Relaxed structures from a DFT study of these cases:
- interstitial C in TiAl (P4/mmm)
- a neutral Al vacancy in TiAl (P4/mmm)
- C trapped at a vacancy of Al in TiAl (P4/mmm)
- a neutral Ti vacancy in TiAl (P4/mmm)
- C trapped at a vacancy of Ti in TiAl (P4/mmm); C next to 2 Al and 3 Ti
- C migration by the interstitial mechanism in TiAl (P4/mmm)

They can include metastable forms, forms that only their symmetry keeps from distorting, and reference structures, such as a clean host or a free molecule. Many lattices were held, and may come from another functional. Learned potentials proposed many of the starting structures, and made any amorphous part.

A supercell (48 Al, 1 C and 48 Ti atoms), relaxed in r2SCAN:
97
Lattice="0 11.2465 0 -11.2465 0 0 5.6233 5.6233 12.194" pbc="T T T"
C -9.841 1.405 -0.001
Ti -5.594 2.814 0
Ti -2.841 2.814 0
Ti -8.378 2.869 0.001
Ti -0.059 2.869 0
Ti -5.622 5.625 0
Ti -2.814 5.624 -0.001
Ti -8.433 5.653 0
Ti -0.003 5.652 0
Ti -8.433 8.405 0
Ti -5.622 8.433 -0.001
Ti -2.814 8.433 -0.001
Ti -0.003 8.404 0
Ti -8.377 11.188 0.001
Ti -5.595 11.244 0
Ti -2.842 11.244 0
Ti -0.058 11.188 -0.001
Al -9.841 1.405 2.046
Al -6.997 1.406 2.036
Al -4.218 1.406 2.045
Al -1.439 1.405 2.036
Al -9.841 4.25 2.036
Al -7.015 4.232 2.041
Al -4.218 4.223 2.042
Al -1.42 4.231 2.042
Al -9.841 7.029 2.045
Al -7.024 7.028 2.042
Al -4.218 7.029 2.035
Al -1.412 7.03 2.042
Al -9.841 9.808 2.036
Al -7.016 9.827 2.042
Al -4.217 9.835 2.042
Al -1.421 9.826 2.041
Ti -8.435 2.812 4.033
Ti 0 2.811 4.034
Ti -8.435 11.246 4.034
Ti -0.001 11.246 4.034
Ti -5.621 2.815 4.077
Ti -2.815 2.815 4.077
Ti -8.432 5.625 4.077
Ti -5.622 5.625 4.071
Ti -2.816 5.626 4.071
Ti -0.005 5.625 4.077
Ti -8.432 8.432 4.077
Ti -5.621 8.431 4.072
Ti -2.815 8.431 4.072
Ti -0.005 8.432 4.077
Ti -5.621 11.242 4.077
Ti -2.815 11.242 4.078
Al -7.03 4.217 6.097
Al -4.219 4.225 6.106
Al -1.406 4.217 6.097
Al 1.406 4.209 6.088
Al -7.022 7.028 6.106
Al -4.218 7.029 6.115
Al -1.414 7.03 6.106
Al 1.405 7.029 6.097
Al -7.03 9.841 6.097
Al -4.217 9.833 6.106
Al -1.406 9.841 6.097
Al 1.405 9.849 6.088
Al -7.038 12.653 6.088
Al -4.218 12.652 6.097
Al -1.398 12.651 6.088
Al 1.406 12.652 6.079
Ti 0.003 5.62 8.116
Ti 2.809 5.62 8.116
Ti 0.003 8.439 8.116
Ti 2.809 8.439 8.116
Ti -5.627 11.249 8.116
Ti -2.808 11.249 8.116
Ti 0.003 11.25 8.122
Ti 2.808 11.25 8.124
Ti -5.627 14.056 8.117
Ti -2.808 14.056 8.116
Ti 0.004 14.055 8.124
Ti 2.809 14.056 8.123
Ti -5.624 5.622 8.16
Ti -2.812 5.623 8.158
Ti -5.624 8.435 8.158
Ti -2.811 8.435 8.159
Al -4.218 7.029 10.146
Al 1.405 7.029 10.149
Al -4.218 12.652 10.149
Al -1.374 7.029 10.157
Al 4.185 7.029 10.157
Al 1.405 9.846 10.152
Al -4.218 9.873 10.157
Al -1.392 9.855 10.152
Al 4.204 9.853 10.151
Al -1.401 12.651 10.152
Al 1.405 12.652 10.159
Al 4.212 12.653 10.152
Al -4.218 15.431 10.157
Al 4.203 15.449 10.152
Al -1.393 15.451 10.151
Al 1.406 15.458 10.152

A supercell (48 Al, 1 C and 48 Ti atoms), relaxed in r2SCAN:
97
Lattice="0 11.2465 0 -11.2465 0 0 5.6233 5.6233 12.194" pbc="T T T"
Ti -8.435 0 0.001
Ti -2.812 2.811 0.001
Ti -5.625 5.624 0.002
Ti -2.812 5.624 0.001
Ti 0.001 5.623 0.002
Ti -2.812 8.436 0.002
Al -9.885 1.45 2.032
Al -4.217 1.395 2.032
Al -1.407 1.394 2.032
Al -6.984 1.45 2.033
Al -9.828 4.219 2.032
Al -7.041 4.218 2.032
Al -4.225 4.21 2.032
Al -1.399 4.211 2.032
Al -9.829 7.029 2.033
Al -7.042 7.028 2.032
Al -4.224 7.036 2.032
Al -1.398 7.037 2.032
Al -9.886 9.795 2.032
Al -6.986 9.797 2.032
Al -4.216 9.853 2.032
Al -1.406 9.852 2.032
C -8.436 11.247 2.033
Ti -8.435 2.849 4.117
Ti -5.62 2.815 4.076
Ti -2.812 2.81 4.063
Ti -0.005 2.816 4.075
Ti -8.435 5.623 4.081
Ti -5.625 5.623 4.063
Ti -2.812 5.623 4.063
Ti 0 5.623 4.063
Ti -8.435 8.397 4.118
Ti -5.619 8.43 4.074
Ti -2.813 8.436 4.063
Ti -0.004 8.431 4.076
Ti -8.435 11.247 4.064
Ti -5.586 11.246 4.117
Ti -2.812 11.246 4.081
Ti -0.038 11.247 4.117
Al -7.023 4.224 6.107
Al -4.217 4.219 6.099
Al -1.407 4.219 6.1
Al 1.399 4.224 6.106
Al -7.023 7.023 6.106
Al -4.217 7.029 6.1
Al -1.407 7.029 6.1
Al 1.399 7.023 6.107
Al -7.028 9.84 6.104
Al -4.211 9.835 6.106
Al -1.413 9.835 6.107
Al 1.405 9.84 6.104
Al -7.028 12.653 6.104
Al -4.211 12.659 6.107
Al -1.412 12.659 6.106
Al 1.405 12.653 6.104
Ti -5.62 5.624 8.137
Ti -2.811 5.624 8.1
Ti -0.003 5.624 8.137
Ti 2.812 5.624 8.129
Ti -5.623 8.436 8.129
Ti -2.812 8.432 8.137
Ti 0 8.436 8.129
Ti 2.812 8.439 8.121
Ti -5.626 11.247 8.121
Ti -2.811 11.247 8.129
Ti 0.004 11.248 8.121
Ti -5.623 14.059 8.129
Ti -2.811 14.062 8.137
Ti 0 14.059 8.129
Ti 2.812 14.055 8.12
Ti 2.812 11.247 8.158
Al -4.219 7.03 10.154
Al -1.405 7.03 10.154
Al 1.412 7.036 10.151
Al 4.211 7.036 10.152
Al -4.224 9.848 10.152
Al -1.4 9.848 10.151
Al 1.406 9.842 10.159
Al 4.216 9.842 10.159
Al -4.224 12.646 10.151
Al -1.4 12.646 10.152
Al 1.406 12.652 10.159
Al 4.216 12.652 10.159
Al -4.219 15.463 10.154
Al -1.405 15.463 10.154
Al 1.412 15.458 10.152
Al 4.21 15.458 10.151
Ti 0.037 5.623 12.141
Ti 5.586 5.624 12.141
Ti -2.813 8.473 12.141
Ti -2.812 14.021 12.141
Ti 2.812 5.623 12.178
Ti 0.003 8.438 12.182
Ti 5.619 8.439 12.184
Ti -2.812 11.247 12.178
Ti -5.627 14.055 12.182
Ti 0.004 14.054 12.184

A supercell (48 Al, 1 C and 48 Ti atoms), relaxed in r2SCAN:
97
Lattice="0 11.2465 0 -11.2465 0 0 5.6233 5.6233 12.194" pbc="T T T"
Ti -5.642 11.247 0.049
Ti -2.794 11.246 0.049
Ti -8.519 11.245 0.292
Ti 0.082 11.246 0.292
Al -4.218 1.42 2.032
Al -6.976 1.514 2.033
Al -1.46 1.515 2.032
Al -9.845 1.856 2.032
Al -7.022 4.248 2.032
Al -4.219 4.24 2.032
Al -1.414 4.248 2.032
Al -9.84 4.338 2.032
Al -9.842 6.907 2.032
Al -7.022 6.997 2.032
Al -4.217 7.006 2.032
Al -1.414 6.997 2.032
Al -9.838 9.389 2.033
Al -6.977 9.731 2.033
Al -1.46 9.731 2.032
Al -4.218 9.827 2.032
C -9.841 11.246 2.033
Ti -8.519 11.246 3.773
Ti 0.082 11.246 3.774
Ti -5.642 11.247 4.016
Ti -2.795 11.246 4.015
Ti -5.607 2.835 4.071
Ti -2.829 2.834 4.07
Ti -8.406 2.872 4.117
Ti -0.031 2.873 4.12
Ti -8.426 5.622 4.124
Ti -5.618 5.623 4.113
Ti -2.817 5.623 4.113
Ti -0.01 5.623 4.123
Ti -8.406 8.372 4.121
Ti -5.607 8.412 4.07
Ti -2.83 8.412 4.071
Ti -0.03 8.373 4.118
Al 1.405 9.88 6.042
Al 1.405 12.612 6.042
Al -7.013 4.215 6.123
Al -4.218 4.205 6.119
Al -1.422 4.216 6.123
Al 1.405 4.226 6.122
Al -7.014 7.031 6.124
Al -4.218 7.041 6.119
Al -1.423 7.032 6.123
Al 1.405 7.02 6.122
Al -4.218 9.847 6.091
Al -7.041 9.863 6.071
Al -1.396 9.862 6.071
Al -7.041 12.631 6.071
Al -4.219 12.646 6.091
Al -1.395 12.63 6.071
Ti -5.613 5.623 8.109
Ti -2.822 5.623 8.108
Ti -0.013 5.623 8.142
Ti 2.824 5.623 8.142
Ti -0.001 8.444 8.097
Ti 2.811 8.444 8.096
Ti -5.636 11.246 8.117
Ti -2.8 11.247 8.117
Ti 0.01 11.246 8.149
Ti 2.801 11.247 8.15
Ti 0 14.049 8.096
Ti 2.811 14.049 8.097
Ti -5.623 8.425 8.162
Ti -2.812 8.425 8.161
Ti -5.624 14.068 8.161
Ti -2.813 14.068 8.162
Al -4.218 9.849 10.136
Al -1.39 9.838 10.135
Al 1.405 9.828 10.139
Al 4.201 9.839 10.135
Al -4.218 12.643 10.136
Al -1.39 12.654 10.135
Al 1.405 12.664 10.139
Al 4.2 12.655 10.135
Al -4.217 6.989 10.216
Al -1.418 7.008 10.187
Al 1.405 7.023 10.168
Al 4.228 7.006 10.187
Al -4.218 15.503 10.216
Al -1.418 15.486 10.188
Al 1.405 15.47 10.168
Al 4.228 15.485 10.188
Ti -2.782 8.495 12.141
Ti 5.593 8.495 12.138
Ti -5.634 11.246 12.135
Ti -2.803 11.245 12.134
Ti 0.004 11.246 12.146
Ti 2.805 11.246 12.146
Ti -2.782 13.996 12.138
Ti 5.593 13.997 12.141
Ti 0.016 8.458 12.188
Ti 2.794 8.457 12.188
Ti 0.016 14.036 12.188
Ti 2.794 14.035 12.188

A supercell (47 Al, 1 C and 48 Ti atoms), relaxed in r2SCAN:
96
Lattice="0 11.2465 0 -11.2465 0 0 5.6233 5.6233 12.194" pbc="T T T"
Ti -11.213 2.844 0.033
Ti -8.408 2.814 -0.001
Ti -5.65 2.813 -0.001
Ti -2.846 2.845 0.033
Ti -11.244 5.649 -0.001
Ti -8.434 5.624 0.01
Ti -5.624 5.623 0.01
Ti -2.814 5.649 -0.001
Ti -11.244 8.408 -0.001
Ti -8.434 8.433 0.01
Ti -5.624 8.433 0.01
Ti -2.814 8.408 -0.001
Ti -11.213 11.212 0.034
Ti -8.409 11.244 -0.001
Ti -5.65 11.243 -0.001
Ti -2.845 11.213 0.033
Al -9.83 1.406 2.038
Al -7.029 1.405 2.039
Al -4.228 1.405 2.038
Al -9.833 4.224 2.044
Al -7.029 4.219 2.039
Al -4.224 4.223 2.045
Al -1.406 4.227 2.037
Al -9.839 7.028 2.039
Al -7.029 7.028 2.036
Al -4.219 7.028 2.039
Al -1.406 7.028 2.039
Al -9.834 9.833 2.045
Al -7.029 9.838 2.039
Al -4.225 9.833 2.045
Al -1.407 9.829 2.037
Ti -8.429 2.813 4.073
Ti -5.629 2.813 4.073
Ti -2.818 2.816 4.059
Ti 0.007 2.819 4.059
Ti -8.434 5.623 4.066
Ti -5.626 5.624 4.067
Ti -2.815 5.627 4.073
Ti 0.002 5.629 4.073
Ti -8.434 8.432 4.066
Ti -5.625 8.432 4.066
Ti -2.815 8.427 4.073
Ti 0.002 8.429 4.073
Ti -8.431 11.243 4.073
Ti -5.631 11.243 4.073
Ti -2.82 11.237 4.059
Ti 0.005 11.24 4.058
Al -7.029 4.216 6.098
Al -4.217 4.216 6.091
Al -1.405 4.218 6.083
Al 1.406 4.217 6.092
Al -7.029 7.029 6.104
Al -4.216 7.029 6.098
Al -1.406 7.028 6.096
Al 1.405 7.028 6.098
Al -7.029 9.841 6.098
Al -4.218 9.84 6.092
Al -1.407 9.838 6.083
Al 1.405 9.841 6.091
Al -7.029 12.652 6.096
Al -4.219 12.651 6.083
Al -1.406 12.651 6.053
Al 1.407 12.652 6.083
Ti -5.619 5.62 8.132
Ti -2.808 5.619 8.12
Ti -0.002 5.62 8.12
Ti 2.809 5.62 8.133
Ti -5.62 8.438 8.133
Ti -2.808 8.437 8.12
Ti -0.003 8.438 8.12
Ti 2.808 8.438 8.133
Ti -5.62 11.249 8.12
Ti 2.808 11.25 8.12
Ti -2.807 11.25 8.1
Ti -0.005 11.251 8.101
Ti -5.619 14.055 8.12
Ti -2.806 14.053 8.1
Ti -0.004 14.054 8.1
Ti 2.809 14.055 8.12
Al 4.218 7.029 10.121
Al -4.199 7.028 10.156
Al -1.406 7.028 10.152
Al 1.387 7.029 10.156
Al -4.21 9.848 10.152
Al -1.407 9.848 10.154
Al 1.398 9.847 10.153
Al 4.217 9.858 10.156
Al -4.209 12.651 10.154
Al -1.406 12.652 10.159
Al 1.398 12.653 10.154
Al 4.217 12.652 10.152
Al 4.217 15.445 10.156
Al -4.211 15.456 10.153
Al -1.405 15.455 10.154
Al 1.398 15.456 10.152
C 4.217 7.029 12.161

A supercell (47 Al, 1 C and 48 Ti atoms), relaxed in r2SCAN:
96
Lattice="0 11.2465 0 -11.2465 0 0 5.6233 5.6233 12.194" pbc="T T T"
C -9.862 1.405 0.023
Ti -2.842 2.816 0.034
Ti -0.06 2.879 0.021
Ti -5.622 5.625 0.012
Ti -8.431 5.65 0.009
Ti -8.431 8.405 0.01
Ti -5.622 8.431 0.011
Ti -2.845 11.239 0.035
Ti -0.065 11.181 0.024
Al -9.838 1.405 2.049
Al -6.996 1.405 2.037
Al -4.224 1.404 2.048
Al -9.841 4.247 2.033
Al -7.017 4.225 2.04
Al -4.218 4.224 2.042
Al -1.415 4.244 2.043
Al -9.845 7.028 2.043
Al -7.024 7.027 2.04
Al -4.211 7.027 2.033
Al -1.409 7.029 2.039
Al -9.843 9.809 2.033
Al -7.018 9.831 2.04
Al -4.219 9.83 2.042
Al -1.418 9.811 2.043
Ti -8.434 2.815 4.04
Ti -2.817 2.82 4.049
Ti 0.002 2.822 4.019
Ti -8.435 11.242 4.041
Ti -2.819 11.233 4.048
Ti 0 11.237 4.019
Ti -5.624 2.817 4.077
Ti -8.431 5.625 4.066
Ti -5.622 5.626 4.059
Ti -2.817 5.629 4.074
Ti -0.001 5.63 4.083
Ti -8.431 8.43 4.065
Ti -5.621 8.427 4.06
Ti -2.817 8.426 4.075
Ti -0.002 8.426 4.083
Ti -5.625 11.237 4.077
Al -1.401 12.65 6.046
Al -7.029 4.219 6.096
Al -4.218 4.223 6.101
Al -1.407 4.217 6.085
Al 1.407 4.211 6.085
Al -7.022 7.027 6.105
Al -4.221 7.027 6.115
Al -1.414 7.028 6.109
Al 1.41 7.028 6.098
Al -7.029 9.836 6.096
Al -4.218 9.831 6.102
Al -1.408 9.839 6.084
Al 1.405 9.846 6.083
Al -7.036 12.652 6.087
Al -4.217 12.651 6.082
Al 1.405 12.652 6.064
Ti 0.005 5.617 8.118
Ti 2.813 5.623 8.13
Ti 0.005 8.439 8.118
Ti 2.813 8.434 8.13
Ti -5.625 11.246 8.118
Ti 2.807 11.248 8.12
Ti -2.804 11.251 8.097
Ti -0.001 11.253 8.099
Ti 0 14.05 8.1
Ti -5.625 14.057 8.117
Ti -2.804 14.051 8.096
Ti 2.808 14.057 8.12
Ti -5.628 5.626 8.17
Ti -2.814 5.62 8.16
Ti -5.628 8.429 8.17
Ti -2.814 8.435 8.16
Al -1.399 12.65 10.149
Al -4.21 12.651 10.145
Al 4.209 12.652 10.148
Al -4.223 7.027 10.166
Al -1.372 7.028 10.157
Al 1.409 7.028 10.161
Al 4.184 7.028 10.196
Al 1.406 9.845 10.155
Al -4.215 9.872 10.159
Al -1.39 9.859 10.15
Al 4.201 9.851 10.16
Al 1.401 12.651 10.157
Al -4.217 15.432 10.161
Al -1.39 15.444 10.15
Al 1.407 15.456 10.154
Al 4.201 15.451 10.162
Ti 0.032 8.438 12.192
Ti -2.749 8.488 12.186
Ti 2.809 11.249 12.189
Ti -5.622 11.28 12.183
Ti -5.622 14.023 12.184
Ti 2.808 14.053 12.188
Ti -2.75 16.815 12.186
Ti 0.03 16.863 12.191

A supercell (47 Al, 1 C and 48 Ti atoms), relaxed in r2SCAN:
96
Lattice="0 11.2465 0 -11.2465 0 0 5.6233 5.6233 12.194" pbc="T T T"
Ti -8.483 0.007 0.003
Ti -5.635 2.822 0.006
Ti -8.427 5.631 -0.001
Ti -5.624 5.624 -0.001
Ti -2.822 5.635 0.006
Ti -11.242 5.661 0.005
Ti -5.631 8.427 -0.001
Ti -8.451 8.451 0.005
Ti -0.007 8.483 0.003
Ti -5.66 11.242 0.005
Ti -1.331 1.332 2.007
Al -9.796 1.448 2.048
Al -7.031 1.405 2.034
Al -4.202 1.394 2.026
Al -9.822 4.232 2.033
Al -7.026 4.231 2.039
Al -4.223 4.223 2.037
Al -1.394 4.203 2.026
Al -9.845 7.048 2.028
Al -7.035 7.035 2.029
Al -4.231 7.026 2.039
Al -1.405 7.032 2.034
Al -7.048 9.845 2.028
Al -4.231 9.822 2.033
Al -1.447 9.797 2.047
Al -9.868 9.868 2.027
Ti -2.799 2.8 4.008
Ti 0.026 2.81 4.011
Ti -2.809 11.221 4.011
Ti -8.4 2.835 4.096
Ti -5.619 2.814 4.063
Ti -8.437 5.64 4.063
Ti -5.632 5.631 4.085
Ti -2.815 5.619 4.062
Ti 0.007 5.64 4.065
Ti -8.434 8.433 4.071
Ti -5.64 8.435 4.063
Ti -2.835 8.4 4.096
Ti 0.002 8.423 4.061
Ti -8.423 11.244 4.061
Ti -5.639 11.238 4.065
Ti 0.016 11.231 4.078
Al -7.027 4.227 6.107
Al -4.208 4.209 6.092
Al -1.402 4.212 6.087
Al 1.406 4.228 6.101
Al -7.036 7.035 6.116
Al -4.227 7.027 6.107
Al -1.403 7.019 6.103
Al 1.414 7.026 6.111
Al -7.026 9.832 6.111
Al -4.228 9.84 6.101
Al -1.409 9.839 6.093
Al 1.413 9.834 6.105
Al -7.018 12.649 6.102
Al -4.21 12.649 6.087
Al -1.407 12.654 6.074
Al 1.408 12.655 6.093
Ti -5.615 5.616 8.106
Ti -2.82 5.618 8.136
Ti -0.004 5.619 8.126
Ti -2.8 8.449 8.101
Ti 0.003 8.436 8.124
Ti 2.812 11.244 8.123
Ti -5.617 11.252 8.126
Ti -2.81 11.26 8.134
Ti -0.004 11.252 8.116
Ti 2.799 14.047 8.1
Ti -5.617 14.068 8.135
Ti -2.805 14.053 8.127
Ti -0.012 14.058 8.134
Ti 2.825 5.618 8.185
Ti -5.619 8.421 8.185
Ti 2.812 8.434 8.17
Al -4.179 7.044 10.158
Al -1.411 7.026 10.156
Al 1.377 7.025 10.161
Al 4.265 6.982 10.168
Al -1.405 9.847 10.152
Al 1.398 9.849 10.153
Al -4.2 9.855 10.155
Al 4.221 9.87 10.161
Al -4.223 12.671 10.166
Al -1.41 12.657 10.163
Al 1.399 12.651 10.152
Al 4.22 12.658 10.156
Al 1.391 15.446 10.156
Al 4.203 15.426 10.158
Al -4.233 15.48 10.169
Al -1.424 15.47 10.166
C 4.298 6.95 12.162
Ti -5.562 8.448 12.176
Ti -2.76 8.447 12.192
Ti 2.765 8.482 12.179
Ti 2.8 14.007 12.192
Ti 2.799 16.809 12.176

A supercell (48 Al, 1 C and 47 Ti atoms), relaxed in r2SCAN:
96
Lattice="0 11.2465 0 -11.2465 0 0 5.6233 5.6233 12.194" pbc="T T T"
Ti -8.478 0.002 -0.001
C -1.323 1.323 -0.001
Ti -11.21 2.814 -0.001
Ti -8.403 2.817 -0.001
Ti -8.428 5.628 -0.001
Ti -5.625 5.624 -0.001
Ti -8.444 8.443 -0.001
Ti -5.628 8.428 -0.001
Ti -2.817 8.402 -0.001
Ti -2.814 11.209 -0.001
Al -9.806 1.42 2.029
Al -7.033 1.405 2.032
Al -4.239 1.404 2.027
Al -1.353 1.352 2.005
Al -9.825 4.231 2.033
Al -7.03 4.224 2.038
Al -4.227 4.226 2.037
Al -1.404 4.238 2.027
Al -9.845 7.043 2.028
Al -7.032 7.032 2.031
Al -4.224 7.03 2.038
Al -1.405 7.033 2.032
Al -7.043 9.844 2.028
Al -4.231 9.825 2.033
Al -1.42 9.805 2.029
Al -9.854 9.854 2.021
Ti -2.81 2.811 4.029
Ti 0.004 2.793 4
Ti 0.001 8.441 4.05
Ti -8.442 11.245 4.05
Ti -2.793 11.243 4
Ti -8.423 2.827 4.088
Ti -5.62 2.812 4.064
Ti -8.436 5.633 4.06
Ti -5.629 5.628 4.084
Ti -2.813 5.619 4.064
Ti 0.003 5.625 4.063
Ti -8.43 8.429 4.071
Ti -5.634 8.435 4.06
Ti -2.828 8.423 4.087
Ti -5.626 11.242 4.063
Ti 0.008 11.238 4.084
Al -7.032 4.222 6.105
Al -4.211 4.211 6.091
Al -1.401 4.211 6.084
Al 1.401 4.222 6.096
Al -7.033 7.032 6.114
Al -4.222 7.032 6.105
Al -1.401 7.024 6.096
Al 1.412 7.024 6.107
Al -7.024 9.834 6.107
Al -4.223 9.845 6.096
Al -1.409 9.845 6.087
Al 1.412 9.834 6.1
Al -7.024 12.647 6.096
Al -4.211 12.647 6.084
Al -1.409 12.656 6.077
Al 1.401 12.655 6.087
Ti -5.615 5.615 8.107
Ti -2.818 5.622 8.141
Ti -0.002 5.62 8.129
Ti 0.004 8.436 8.127
Ti -2.8 8.451 8.104
Ti -5.619 11.249 8.128
Ti 2.811 11.243 8.127
Ti -2.811 11.257 8.131
Ti -0.005 11.252 8.107
Ti 2.796 14.046 8.104
Ti -5.622 14.065 8.141
Ti -2.806 14.053 8.12
Ti -0.01 14.059 8.131
Ti 2.83 5.619 8.191
Ti -5.62 8.416 8.191
Ti 2.812 8.434 8.163
Al -4.182 7.043 10.162
Al -1.41 7.028 10.159
Al 1.385 7.027 10.165
Al 4.271 6.976 10.187
Al -1.407 9.847 10.153
Al 1.396 9.85 10.155
Al -4.201 9.854 10.158
Al 4.219 9.862 10.164
Al -4.221 12.666 10.163
Al -1.409 12.655 10.161
Al 1.399 12.653 10.153
Al 4.218 12.656 10.159
Al 1.393 15.447 10.159
Al 4.203 15.428 10.162
Al -4.231 15.477 10.17
Al -1.42 15.467 10.163
Ti -0.011 8.445 12.193
Ti 2.766 8.481 12.193
Ti -5.62 11.275 12.193
Ti 2.802 11.258 12.193
Ti 5.621 14.1 12.193
Ti -0.029 16.867 12.193
